Relaxed structures from a DFT study of an O vacancy in amorphous Ga2O3

They can include metastable forms and reference structures, such as a clean host or a free molecule. Learned potentials proposed many of the starting structures, and made any amorphous part.

A periodic cell (Ga72O107, charge +2), relaxed in HSE06:
179
Lattice="12.8193 0 0 0 12.8193 0 0 0 12.8193" pbc="T T T"
O 11.839 9.627 0.007
O 3.876 8.019 0.284
O 10.56 2.492 0.428
Ga 11.427 4.156 0.351
Ga 4.435 6.22 0.389
O 2.53 12.709 0.422
Ga 6.402 1.652 0.615
O 8.059 4.027 0.589
O 0.405 7.516 0.594
O 1.592 9.966 0.588
O 5.768 12.766 0.611
O 9.403 11.702 0.715
Ga 1.407 1.249 0.795
Ga 1.852 4.736 0.834
O 6.21 5.875 0.909
Ga 3.044 11.088 1.028
O 8.601 7.496 1.311
O 6.413 8.803 1.297
O 1.919 2.896 1.436
O 12.618 0.392 1.453
Ga 10.364 6.979 1.505
O 3.494 5.359 1.693
Ga 0.009 9.088 1.702
Ga 11.182 1.498 1.822
O 10.857 5.214 1.779
O 4.579 10.675 2.097
Ga 6.957 6.99 2.152
Ga 7.497 3.787 2.318
O 6.697 2.121 2.351
Ga 8.99 12.058 2.431
O 11.265 8.218 2.492
Ga 5.467 12.325 2.513
O 12.088 2.963 2.577
O 0.98 5.101 2.562
O 4.324 1.034 2.809
O 12.277 10.548 2.791
O 1.39 8.397 2.944
O 9.87 0.822 2.989
Ga 5.334 9.087 3.002
Ga 0.347 12.194 2.975
Ga 1.139 3.159 3.076
O 5.326 7.173 3.063
O 2.123 11.395 3.147
O 7.235 12.058 3.072
O 5.979 4.371 3.309
O 1.535 1.061 3.377
O 8.981 3.9 3.411
Ga 10.893 4.106 3.41
Ga 4.35 5.498 3.39
Ga 5.141 2.61 3.495
Ga 1.409 6.606 3.522
O 9.384 10.764 3.669
O 7.928 6.62 3.75
Ga 10.813 9.539 3.759
Ga 2.229 9.7 3.919
Ga 3.115 0.126 3.986
O 3.655 3.675 4.066
O 6.84 9.387 4.131
O 3.977 9.211 4.244
O 2.977 6.298 4.455
O 4.756 12.094 4.512
O 12.4 0.007 4.569
Ga 8.8 5.281 4.622
Ga 7.717 10.944 4.617
O 10.672 5.497 4.703
Ga 9.739 1.338 4.825
O 10.961 2.746 4.941
O 1.103 3.108 4.92
Ga 7.947 8.102 4.873
O 9.77 8.288 4.91
O 5.762 2.049 5.198
O 0.601 6.896 5.218
Ga 0.794 1.249 5.288
O 11.544 10.007 5.449
Ga 5.753 0.265 5.686
Ga 2.758 3.544 5.664
O 2.416 0.441 5.788
O 8.396 2.088 5.836
O 2.147 9.822 5.785
Ga 11.811 6.357 5.911
Ga 11.565 11.795 5.855
O 9.964 12.651 5.926
O 7.318 12.162 5.954
O 7.824 4.806 6.051
Ga 4.01 9.332 6.059
Ga 6.767 3.219 6.209
Ga 2.228 6.65 6.263
O 8.411 9.912 6.409
O 7.101 7.583 6.452
Ga 11.647 3.22 6.567
Ga 10.249 9.173 6.572
O 5.371 4.561 6.782
O 12.451 4.836 6.805
O 3.694 7.675 6.824
O 0.028 1.857 6.941
O 2.463 4.915 6.899
Ga 6.644 5.905 6.997
O 5.379 10.044 7.025
Ga 1.416 10.791 7.122
O 3.367 2.596 7.166
O 10.964 7.473 7.178
O 0.027 11.95 7.164
Ga 8.728 11.689 7.319
O 5.011 0.261 7.412
Ga 3.162 0.711 7.535
Ga 8.865 2.052 7.622
Ga 7.011 9.121 7.661
O 10.367 3.083 7.922
O 10.388 10.626 7.875
O 2.916 11.458 7.936
O 7.234 2.797 8.01
Ga 3.968 4.213 8.032
O 1.132 6.934 8.014
Ga 5.511 11.511 8.211
O 8.97 0.406 8.404
Ga 0.665 5.171 8.386
O 0.519 9.856 8.467
Ga 4.156 7.573 8.639
O 7.277 11.022 8.582
Ga 0.243 1.287 8.679
O 6.929 5.617 8.781
Ga 11.931 11.082 8.845
Ga 10.955 6.831 8.919
O 5.884 8.015 8.853
O 2.023 0.944 9.085
O 3.841 5.832 9.092
O 8.202 8.764 9.146
O 11.774 0.12 9.238
O 11.786 5.215 9.281
Ga 0.983 8.279 9.283
O 2.932 8.771 9.337
Ga 6.716 3.885 9.377
O 4.917 3.378 9.553
O 9.357 6.379 9.591
Ga 3.104 10.582 9.587
Ga 10.936 3.6 9.715
O 1.707 4.492 9.715
Ga 7.454 7.147 9.721
Ga 10.127 0.561 9.85
O 12.571 2.711 9.777
O 4.786 11.232 9.864
O 12.02 7.844 10.014
O 9.783 2.256 10.407
Ga 7.609 10.124 10.359
O 11.955 10.763 10.712
Ga 3.242 5.201 10.751
O 1.909 11.398 10.752
O 7.639 3.946 10.931
Ga 2.319 0.368 10.965
Ga 1.047 3.278 11.044
O 9.671 12.105 11.036
O 4.154 0.771 11.073
Ga 4.413 2.6 11.186
O 1.18 8.634 11.19
O 6.981 11.679 11.298
Ga 9.489 6.021 11.368
O 6.495 8.986 11.476
O 2.903 3.521 11.625
O 10.326 4.406 11.592
O 4.96 5.489 11.584
O 7.782 6.717 11.573
Ga 5.19 12.085 11.641
O 8.986 9.589 11.699
Ga 0.663 10.394 11.741
O 1.118 1.501 11.761
Ga 12.141 7.923 11.879
Ga 10.49 10.647 11.957
Ga 9 2.924 12.056
O 2.406 6.06 12.243
Ga 8.32 12.458 12.241
Ga 6.592 4.698 12.309
O 4.173 10.688 12.335
O 10.643 7.004 12.448
O 8.002 1.391 12.529
O 5.579 2.99 12.528
O 0.311 4.25 12.517
Ga 7.905 8.357 12.624
Ga 2.071 7.898 12.677
Ga 5.212 9.26 12.752

A periodic cell (Ga72O107, charge +2), relaxed in r2SCAN:
179
Lattice="12.8193 0 0 0 12.8193 0 0 0 12.8193" pbc="T T T"
Ga 8.376 9.286 0.124
Ga 5.279 9.192 0.204
O 12.074 9.681 0.168
O 10.567 2.394 0.311
O 3.957 7.883 0.259
Ga 11.489 4.003 0.444
Ga 4.583 6.13 0.414
O 2.811 12.735 0.432
O 8.006 3.943 0.521
Ga 6.523 1.781 0.634
O 5.808 0.092 0.724
Ga 1.543 1.17 0.706
Ga 1.888 4.539 0.694
O 1.733 10 0.76
O 8.17 11.019 0.782
O 10.411 12.284 0.869
O 6.326 5.806 1.196
O 0.867 7.4 1.221
Ga 3.107 11.145 1.227
O 8.799 7.854 1.269
O 0.009 0.381 1.433
O 1.957 2.775 1.432
O 3.584 5.107 1.519
Ga 10.563 7.041 1.497
Ga 11.105 1.17 1.575
O 10.807 5.219 1.746
O 6.102 8.594 1.808
Ga 0.219 9.181 1.826
Ga 7.255 7.161 1.995
Ga 7.254 4.044 2.233
O 4.746 10.852 2.196
Ga 9.09 11.98 2.221
O 6.637 2.286 2.378
O 11.949 2.926 2.398
O 1.024 4.947 2.389
O 11.424 8.239 2.535
Ga 5.607 12.507 2.612
O 12.329 10.642 2.825
O 4.32 1.054 2.873
O 9.847 0.806 2.981
Ga 0.977 3.088 2.99
Ga 1.224 6.713 2.993
Ga 0.424 12.25 3.014
O 2.284 11.432 3.133
O 7.368 12.223 3.137
Ga 10.712 4.022 3.347
O 8.77 4.065 3.31
Ga 3.999 5.048 3.305
O 1.323 8.622 3.325
Ga 5.476 9.562 3.281
O 5.77 4.426 3.448
O 1.558 1.051 3.472
Ga 5.15 2.562 3.585
O 9.481 10.758 3.58
O 7.76 6.797 3.738
Ga 10.965 9.608 3.777
O 2.909 6.347 3.984
Ga 3.173 0.126 4.075
O 3.484 3.446 4.108
Ga 2.409 9.793 4.088
O 4.108 8.914 4.262
O 6.984 9.559 4.307
O 12.408 0.002 4.612
Ga 8.614 5.352 4.606
Ga 7.933 11.139 4.605
O 4.87 12.116 4.559
O 10.481 5.448 4.684
Ga 9.735 1.287 4.776
O 0.38 6.591 4.794
O 10.918 2.76 4.869
O 0.925 3.134 4.882
Ga 8.105 8.21 4.938
O 9.927 8.307 4.902
Ga 0.782 1.254 5.289
O 5.763 2.057 5.271
O 11.673 10.047 5.502
Ga 2.034 6.486 5.628
Ga 2.564 3.486 5.701
Ga 5.835 0.285 5.767
O 2.438 0.488 5.839
O 8.428 2.129 5.792
Ga 11.685 6.311 5.778
O 2.598 10.352 5.792
O 7.58 4.978 6.009
Ga 11.665 11.828 5.967
O 7.407 12.208 6.01
O 10.019 12.636 5.978
Ga 4.109 8.846 6.136
Ga 6.746 3.309 6.222
O 8.596 9.969 6.444
Ga 11.608 3.255 6.499
O 7.408 7.63 6.557
O 2.484 7.962 6.583
Ga 10.407 9.197 6.603
O 2.425 5.037 6.7
O 12.396 4.884 6.837
O 12.776 1.859 6.911
O 5.305 4.453 6.87
O 5.401 9.927 6.912
Ga 6.277 6.11 7.005
O 4.813 7.29 7.066
O 3.184 2.619 7.222
O 11.047 7.459 7.155
Ga 1.607 10.796 7.216
O 0.173 11.963 7.266
Ga 8.758 11.705 7.377
O 5.002 0.265 7.456
Ga 7.079 9.238 7.489
Ga 3.169 0.746 7.555
Ga 8.88 2.049 7.581
O 10.352 3.128 7.896
O 7.251 2.791 7.964
O 10.5 10.574 7.986
Ga 3.926 4.109 8.074
Ga 5.231 11.364 8.078
Ga 3.215 7.15 8.17
O 3.115 11.41 8.177
O 8.934 0.413 8.421
Ga 0.586 5.081 8.466
O 1.226 6.787 8.531
O 7.201 10.986 8.479
Ga 0.154 1.225 8.618
O 0.674 9.88 8.58
O 6.821 5.678 8.782
Ga 11 6.876 8.907
O 1.952 0.874 9.024
Ga 12.033 11.049 8.955
O 3.853 5.696 9.094
O 11.708 0.075 9.263
Ga 6.678 3.874 9.294
O 7.098 8.59 9.286
O 11.725 5.249 9.364
O 2.937 8.543 9.395
Ga 0.942 8.29 9.522
O 4.906 3.284 9.553
O 1.77 4.231 9.579
O 12.516 2.666 9.73
Ga 10.897 3.581 9.734
Ga 3.182 10.296 9.715
O 9.416 6.739 9.78
O 4.967 10.666 9.806
Ga 10.053 0.514 9.884
Ga 7.54 6.934 9.886
O 11.861 8.15 9.921
Ga 6.744 10.198 10.248
O 9.763 2.226 10.368
Ga 3.276 5.111 10.744
Ga 2.334 0.26 10.792
O 7.648 3.777 10.809
O 4.171 0.661 10.947
O 12.15 10.891 10.89
O 2.094 11.258 10.854
Ga 1.05 3.139 10.969
O 9.594 12.109 11.123
Ga 4.443 2.505 11.183
O 6.742 11.85 11.179
O 1.184 8.568 11.371
Ga 9.564 6.016 11.508
O 2.922 3.444 11.636
O 10.333 4.372 11.597
O 5.058 5.481 11.597
Ga 11.357 8.551 11.638
O 1.173 1.361 11.676
O 7.749 6.375 11.666
O 9.774 9.556 11.795
O 6.791 9.157 11.938
Ga 0.839 10.331 11.931
Ga 9.027 2.842 12.024
Ga 5.086 12.199 11.984
Ga 6.739 4.73 12.153
O 2.367 5.933 12.156
Ga 10.812 11.16 12.239
Ga 8.144 12.33 12.242
O 0.317 4.082 12.444
O 5.598 2.988 12.484
O 10.841 6.983 12.463
O 4.277 10.619 12.491
O 8.079 1.289 12.611
Ga 2.091 7.689 12.713

A periodic cell (Ga72O107, charge +2), relaxed in HSE06:
179
Lattice="12.8193 0 0 0 12.8193 0 0 0 12.8193" pbc="T T T"
Ga 8.374 9.299 0.121
O 3.962 7.861 0.23
Ga 5.273 9.175 0.191
O 12.08 9.667 0.157
O 10.56 2.406 0.323
Ga 11.477 4.012 0.447
Ga 4.593 6.114 0.414
O 7.987 3.934 0.509
O 2.819 12.741 0.454
Ga 6.531 1.787 0.632
O 5.808 0.104 0.726
Ga 1.548 1.17 0.711
Ga 1.875 4.545 0.713
O 1.72 10.021 0.766
O 8.184 11.033 0.771
O 10.426 12.284 0.866
O 6.331 5.815 1.203
O 0.888 7.406 1.229
Ga 3.103 11.147 1.236
O 8.782 7.865 1.263
O 1.942 2.78 1.44
O 0.012 0.402 1.453
O 3.579 5.113 1.521
Ga 10.548 7.052 1.492
Ga 11.107 1.174 1.571
O 10.805 5.234 1.742
O 6.077 8.601 1.809
Ga 0.221 9.184 1.825
Ga 7.242 7.18 1.999
Ga 7.245 4.06 2.224
O 4.734 10.872 2.219
Ga 9.1 11.988 2.211
O 6.633 2.304 2.369
O 11.937 2.944 2.407
O 1.027 4.953 2.403
O 11.412 8.251 2.523
Ga 5.607 12.518 2.609
O 12.331 10.642 2.824
O 4.332 1.062 2.89
O 9.858 0.806 2.979
Ga 0.958 3.092 2.992
Ga 1.231 6.721 3.002
Ga 0.426 12.248 3.018
O 2.281 11.427 3.15
O 7.37 12.237 3.121
Ga 10.703 4.039 3.348
O 8.766 4.105 3.294
Ga 3.993 5.045 3.303
O 1.317 8.624 3.33
Ga 5.463 9.572 3.283
O 5.764 4.433 3.436
O 1.565 1.04 3.478
Ga 5.163 2.57 3.594
O 9.474 10.767 3.571
O 7.759 6.823 3.738
Ga 10.958 9.615 3.77
O 2.912 6.349 3.981
Ga 3.179 0.125 4.075
O 3.502 3.45 4.122
Ga 2.402 9.79 4.1
O 4.105 8.922 4.272
O 6.978 9.578 4.299
Ga 8.617 5.381 4.596
Ga 7.924 11.158 4.581
O 4.874 12.131 4.567
O 12.418 12.817 4.619
O 10.483 5.457 4.688
Ga 9.754 1.288 4.772
O 0.387 6.589 4.806
O 10.918 2.773 4.872
O 0.939 3.118 4.88
Ga 8.093 8.234 4.941
O 9.91 8.325 4.896
Ga 0.794 1.244 5.29
O 5.79 2.061 5.272
O 11.659 10.051 5.492
Ga 2.044 6.477 5.627
Ga 2.569 3.481 5.701
Ga 5.839 0.29 5.774
O 2.446 0.489 5.842
O 8.445 2.126 5.786
Ga 11.698 6.297 5.788
O 2.58 10.324 5.808
O 7.586 4.988 5.994
Ga 11.664 11.824 5.965
O 7.411 12.206 6.001
O 10.025 12.639 5.97
Ga 4.107 8.834 6.143
Ga 6.775 3.315 6.216
Ga 11.619 3.245 6.502
O 7.396 7.639 6.55
O 8.591 9.96 6.463
O 2.498 7.939 6.589
Ga 10.403 9.197 6.594
O 2.453 5.033 6.684
O 12.405 4.873 6.846
O 12.784 1.851 6.911
O 5.332 4.45 6.871
O 5.392 9.918 6.922
Ga 6.285 6.112 7.002
O 4.818 7.283 7.078
O 3.188 2.622 7.226
O 11.04 7.455 7.15
Ga 1.606 10.794 7.227
O 0.168 11.947 7.264
Ga 8.753 11.697 7.369
O 4.995 0.253 7.454
Ga 7.072 9.239 7.495
Ga 3.171 0.751 7.554
Ga 8.893 2.035 7.571
O 10.366 3.104 7.896
O 7.277 2.797 7.953
O 10.508 10.568 7.979
Ga 3.955 4.106 8.059
Ga 5.22 11.356 8.08
Ga 3.22 7.138 8.175
O 3.112 11.403 8.183
O 8.948 0.403 8.411
Ga 0.563 5.093 8.493
O 1.218 6.789 8.529
O 7.188 10.987 8.478
Ga 0.156 1.226 8.621
O 0.678 9.883 8.596
O 6.83 5.676 8.777
Ga 10.989 6.888 8.905
O 1.952 0.865 9.02
Ga 12.032 11.046 8.954
O 3.832 5.671 9.095
O 11.714 0.071 9.261
Ga 6.691 3.87 9.28
O 7.096 8.592 9.288
O 11.691 5.248 9.351
O 2.936 8.538 9.386
O 4.926 3.272 9.535
Ga 0.946 8.288 9.523
O 1.729 4.255 9.616
O 12.517 2.659 9.738
Ga 10.898 3.569 9.732
Ga 3.175 10.289 9.715
O 9.412 6.758 9.785
O 4.958 10.654 9.805
Ga 10.059 0.508 9.878
Ga 7.538 6.935 9.879
O 11.868 8.137 9.933
Ga 6.729 10.197 10.245
O 9.775 2.217 10.374
Ga 3.256 5.089 10.745
Ga 2.334 0.257 10.787
O 7.654 3.768 10.796
O 12.154 10.895 10.893
O 2.103 11.255 10.864
O 4.167 0.651 10.954
Ga 1.042 3.134 10.987
O 9.597 12.117 11.125
Ga 4.452 2.494 11.161
O 6.73 11.84 11.186
O 1.209 8.566 11.369
Ga 9.554 6.01 11.5
O 2.928 3.417 11.61
O 10.328 4.372 11.596
O 5.049 5.456 11.601
O 7.739 6.356 11.648
Ga 11.343 8.552 11.638
O 1.18 1.353 11.682
O 9.777 9.567 11.802
O 6.792 9.159 11.939
Ga 0.841 10.32 11.93
Ga 9.027 2.838 12.021
Ga 5.08 12.2 12
Ga 6.733 4.71 12.13
O 2.357 5.908 12.162
Ga 10.815 11.164 12.235
Ga 8.139 12.332 12.226
O 5.608 2.97 12.458
O 0.31 4.073 12.461
O 10.81 6.991 12.46
O 4.286 10.618 12.515
O 8.08 1.286 12.607
Ga 2.094 7.664 12.705

A periodic cell (Ga72O107, charge +2), relaxed in r2SCAN:
179
Lattice="12.8193 0 0 0 12.8193 0 0 0 12.8193" pbc="T T T"
O 11.803 9.634 0.146
Ga 11.559 4.008 0.267
O 10.883 2.293 0.353
O 8.684 10.893 0.399
O 8.023 3.308 0.459
O 3.128 12.448 0.469
O 5.923 0 0.582
Ga 6.8 1.688 0.575
O 3.406 8.297 0.563
O 1.493 10.089 0.736
Ga 3.34 10.388 0.805
Ga 1.9 1.015 0.861
Ga 4.441 6.776 0.941
O 10.663 12.329 0.877
Ga 1.982 4.598 0.987
O 0.294 7.379 0.985
O 6.997 5.361 1.303
O 8.566 8.209 1.306
Ga 11.32 6.85 1.372
O 0.303 0.251 1.504
O 2.185 2.764 1.521
Ga 11.395 1.102 1.696
O 11.077 5.061 1.712
O 3.689 5.418 1.94
Ga 7.419 7.018 1.942
Ga 0.076 9.117 1.859
Ga 9.167 11.983 2.002
O 5.665 7.693 2.054
O 4.681 10.616 2.151
Ga 5.562 12.288 2.329
O 6.63 2.17 2.359
Ga 7.457 3.854 2.36
O 12.217 2.71 2.599
O 11.349 8.159 2.637
O 1.138 4.963 2.673
O 7.332 12.074 2.819
O 9.877 0.818 2.942
O 4.426 0.75 3.015
O 12.342 10.501 2.98
O 1.499 8.318 3.084
Ga 5.346 9.189 3.106
Ga 0.52 12.091 3.08
Ga 1.253 2.9 3.157
Ga 11.004 3.935 3.348
O 9.041 3.958 3.308
O 9.471 10.805 3.483
O 2.162 11.266 3.518
O 1.722 1.001 3.568
Ga 5.217 2.344 3.64
Ga 1.568 6.509 3.608
O 5.987 4.212 3.68
Ga 4.287 5.029 3.683
O 7.89 6.628 3.704
Ga 10.795 9.517 3.796
O 6.928 9.461 4.023
Ga 2.308 9.554 4.134
O 3.584 3.334 4.152
Ga 3.184 12.731 4.236
Ga 7.813 11.082 4.33
O 4.069 8.918 4.382
O 12.45 0.011 4.587
Ga 8.932 5.33 4.557
O 10.813 5.475 4.57
O 3.14 6.18 4.607
Ga 9.656 1.366 4.705
Ga 7.966 8.126 4.781
O 10.918 2.744 4.941
O 9.763 8.269 4.941
O 1.11 3.067 5.044
O 4.603 11.821 4.997
O 0.75 6.811 5.311
Ga 0.817 1.219 5.402
O 5.689 1.881 5.394
O 11.47 10.011 5.563
O 7.329 12.22 5.725
O 8.355 2.197 5.768
Ga 2.795 3.392 5.84
Ga 11.561 11.822 5.809
Ga 11.874 6.313 5.853
O 9.967 12.699 5.922
Ga 5.644 0.096 5.984
O 2.37 0.366 5.988
O 7.972 4.939 6.036
O 2.234 9.605 6.013
Ga 6.679 3.347 6.082
Ga 4.152 9.22 6.22
O 7.009 7.723 6.32
O 5.358 4.659 6.443
Ga 2.338 6.592 6.429
O 8.57 10.075 6.367
Ga 11.584 3.21 6.566
Ga 10.24 9.111 6.659
O 12.398 4.811 6.837
Ga 6.575 5.991 6.755
O 12.714 1.815 6.997
O 2.486 4.837 7.008
O 10.947 7.366 7.135
O 3.853 7.54 7.097
O 5.454 9.974 7.14
Ga 8.601 11.942 7.067
Ga 1.371 10.751 7.152
O 12.727 11.828 7.234
O 3.338 2.487 7.38
Ga 7.115 9.367 7.418
Ga 8.781 2.296 7.565
Ga 3.15 0.591 7.687
O 5.105 0.247 7.798
O 7.201 3.105 7.981
O 10.361 3.127 8.009
O 2.818 11.491 8.006
O 1.15 6.838 8.14
O 8.734 0.589 8.258
Ga 0.598 5.075 8.41
O 10.323 10.292 8.364
Ga 3.403 4.048 8.518
O 7.532 11.129 8.526
O 6.574 5.969 8.626
Ga 12.803 1.305 8.746
O 0.598 9.898 8.665
O 8.085 8.624 8.84
Ga 10.864 6.699 8.875
Ga 4.132 7.477 8.961
Ga 11.932 11.059 9.001
O 1.753 0.864 9.06
Ga 5.974 12.035 9.077
O 11.48 0.095 9.156
Ga 6.611 4.218 9.301
O 1.689 3.965 9.402
O 11.801 5.172 9.394
Ga 0.894 8.209 9.386
O 3.644 5.795 9.509
O 2.817 8.66 9.526
Ga 3.007 10.48 9.512
O 4.899 3.483 9.61
O 9.27 6.269 9.614
Ga 8.883 10.121 9.712
O 4.813 10.726 9.671
Ga 9.806 0.494 9.757
Ga 7.422 7.168 9.801
O 11.828 7.956 9.803
Ga 10.858 3.576 9.86
O 5.568 7.98 10.044
O 12.413 2.565 10.075
O 9.593 2.178 10.429
O 9.303 11.828 10.733
Ga 2.118 0.274 10.765
O 3.932 0.754 10.833
O 6.339 12.563 10.844
O 7.488 4.619 10.869
Ga 5.539 9.59 10.926
O 12.027 11.072 10.941
O 2.019 11.268 10.891
Ga 4.426 2.502 11.118
Ga 1.128 3.174 11.085
Ga 3.604 5.328 11.273
O 0.883 8.537 11.332
O 9.816 9.357 11.273
O 7.293 9.986 11.291
Ga 9.309 5.92 11.441
O 3.015 3.585 11.627
O 10.289 4.315 11.64
O 7.906 7.199 11.634
Ga 11.447 8.367 11.565
O 1.334 1.432 11.903
Ga 0.64 10.373 11.904
Ga 7.76 11.974 11.925
Ga 4.733 12.376 12.057
O 4.56 10.503 12.212
Ga 9.284 2.402 12.253
O 5.101 5.787 12.267
Ga 10.578 11.056 12.312
O 5.667 2.826 12.397
O 10.681 6.901 12.421
O 0.467 4.151 12.547
Ga 6.585 4.545 12.466
O 2.369 5.979 12.487
Ga 8.381 8.931 12.487
O 8.286 0.831 12.647
Ga 1.76 7.704 12.759

A periodic cell (Ga72O107, charge +2), relaxed in HSE06:
179
Lattice="12.8193 0 0 0 12.8193 0 0 0 12.8193" pbc="T T T"
O 11.802 9.633 0.135
Ga 11.547 4.017 0.258
O 10.87 2.307 0.367
O 8.019 3.302 0.445
O 8.699 10.905 0.381
O 3.116 12.45 0.468
O 5.902 0.017 0.579
Ga 6.791 1.693 0.567
O 3.399 8.291 0.564
O 1.491 10.087 0.731
Ga 3.333 10.397 0.798
Ga 1.89 1.018 0.86
O 10.66 12.34 0.869
Ga 1.965 4.603 1.009
Ga 4.427 6.775 0.952
O 0.295 7.391 0.989
O 7.024 5.363 1.288
O 8.512 8.233 1.299
Ga 11.33 6.855 1.368
O 0.297 0.266 1.523
O 2.167 2.766 1.528
Ga 11.389 1.109 1.699
O 11.092 5.068 1.708
Ga 7.404 7.019 1.942
Ga 0.077 9.122 1.861
O 3.672 5.423 1.951
Ga 9.17 11.983 1.993
O 5.649 7.682 2.071
O 4.681 10.615 2.143
O 6.637 2.174 2.349
Ga 7.461 3.855 2.347
Ga 5.555 12.294 2.32
O 12.208 2.712 2.615
O 11.337 8.175 2.618
O 1.136 4.968 2.691
O 7.328 12.071 2.796
O 9.884 0.812 2.948
O 4.436 0.757 3.023
O 12.344 10.506 2.974
O 1.488 8.317 3.105
Ga 5.339 9.191 3.105
Ga 0.522 12.094 3.087
Ga 1.238 2.888 3.163
Ga 11.003 3.942 3.348
O 9.046 3.975 3.293
O 9.46 10.804 3.468
O 2.16 11.268 3.528
O 1.724 0.997 3.572
Ga 5.232 2.35 3.641
O 5.979 4.215 3.644
Ga 1.575 6.51 3.624
Ga 4.282 5.023 3.683
O 7.901 6.638 3.698
Ga 10.79 9.524 3.787
O 6.922 9.464 4.023
Ga 2.306 9.558 4.14
O 3.604 3.332 4.173
Ga 3.188 12.735 4.234
Ga 7.803 11.087 4.304
O 4.066 8.93 4.383
Ga 8.94 5.339 4.545
O 12.465 0.006 4.599
O 10.82 5.478 4.571
O 3.145 6.179 4.612
Ga 9.669 1.364 4.71
Ga 7.966 8.134 4.775
O 10.913 2.753 4.949
O 9.759 8.283 4.933
O 1.127 3.052 5.049
O 4.61 11.838 4.989
O 0.757 6.798 5.327
Ga 0.829 1.212 5.409
O 5.716 1.885 5.389
O 11.461 10.016 5.55
O 7.329 12.208 5.712
O 8.367 2.192 5.774
Ga 2.806 3.382 5.849
Ga 11.565 11.82 5.811
Ga 11.882 6.3 5.862
O 9.971 12.691 5.912
Ga 5.651 0.102 5.976
O 2.384 0.376 5.989
O 8.003 4.938 6.03
O 2.238 9.614 6.015
Ga 6.699 3.344 6.09
Ga 4.146 9.201 6.223
O 7.029 7.719 6.316
O 5.401 4.666 6.419
Ga 2.342 6.574 6.436
O 8.578 10.071 6.38
Ga 11.589 3.2 6.573
Ga 10.244 9.111 6.646
O 12.405 4.8 6.843
Ga 6.614 5.986 6.753
O 12.716 1.805 7.001
O 2.51 4.828 7.012
O 10.952 7.365 7.13
O 3.834 7.538 7.11
O 5.452 9.945 7.137
Ga 8.598 11.941 7.053
Ga 1.372 10.738 7.166
O 12.724 11.806 7.234
O 3.337 2.484 7.393
Ga 7.119 9.365 7.411
Ga 8.79 2.295 7.567
Ga 3.153 0.587 7.689
O 5.105 0.234 7.789
O 7.218 3.112 7.984
O 10.369 3.116 8.014
O 2.806 11.493 8.018
O 8.761 0.585 8.245
O 1.151 6.827 8.157
Ga 0.584 5.078 8.425
O 10.332 10.276 8.367
Ga 3.386 4.042 8.536
O 7.533 11.14 8.516
O 6.585 5.971 8.621
O 0.592 9.889 8.67
Ga 12.812 1.303 8.751
Ga 10.862 6.706 8.873
O 8.061 8.639 8.853
Ga 4.12 7.472 8.973
Ga 11.932 11.05 9.004
O 1.758 0.863 9.066
Ga 5.971 12.026 9.072
O 11.499 0.089 9.166
Ga 6.606 4.223 9.296
O 1.678 3.972 9.409
O 11.783 5.17 9.383
Ga 0.895 8.206 9.393
O 3.645 5.792 9.53
O 2.813 8.665 9.52
Ga 3.005 10.482 9.52
O 4.899 3.481 9.601
O 9.27 6.291 9.613
Ga 9.82 0.489 9.748
Ga 8.89 10.125 9.698
O 4.81 10.722 9.667
Ga 7.415 7.172 9.802
O 11.834 7.94 9.819
Ga 10.862 3.569 9.863
O 5.556 7.979 10.05
O 12.421 2.568 10.071
O 9.614 2.165 10.439
O 9.302 11.827 10.716
Ga 2.124 0.275 10.769
O 3.933 0.759 10.846
O 6.332 12.547 10.841
O 7.474 4.628 10.863
Ga 5.536 9.592 10.922
O 12.021 11.059 10.942
O 2.01 11.273 10.888
Ga 4.43 2.505 11.111
Ga 1.127 3.173 11.094
Ga 3.595 5.326 11.291
O 0.895 8.534 11.332
O 9.804 9.359 11.266
O 7.279 9.99 11.305
Ga 9.311 5.928 11.431
O 3.016 3.58 11.61
O 10.29 4.324 11.63
O 7.908 7.199 11.625
Ga 11.427 8.373 11.564
O 1.336 1.431 11.903
Ga 0.638 10.361 11.898
Ga 7.767 11.972 11.906
Ga 4.731 12.373 12.055
O 4.542 10.505 12.201
Ga 9.279 2.388 12.255
O 5.088 5.781 12.287
Ga 10.576 11.055 12.315
O 5.669 2.833 12.386
O 10.67 6.911 12.428
Ga 6.584 4.548 12.46
O 2.356 5.971 12.5
Ga 8.369 8.931 12.475
O 8.267 0.831 12.631
O 0.46 4.143 12.554
Ga 1.758 7.702 12.761
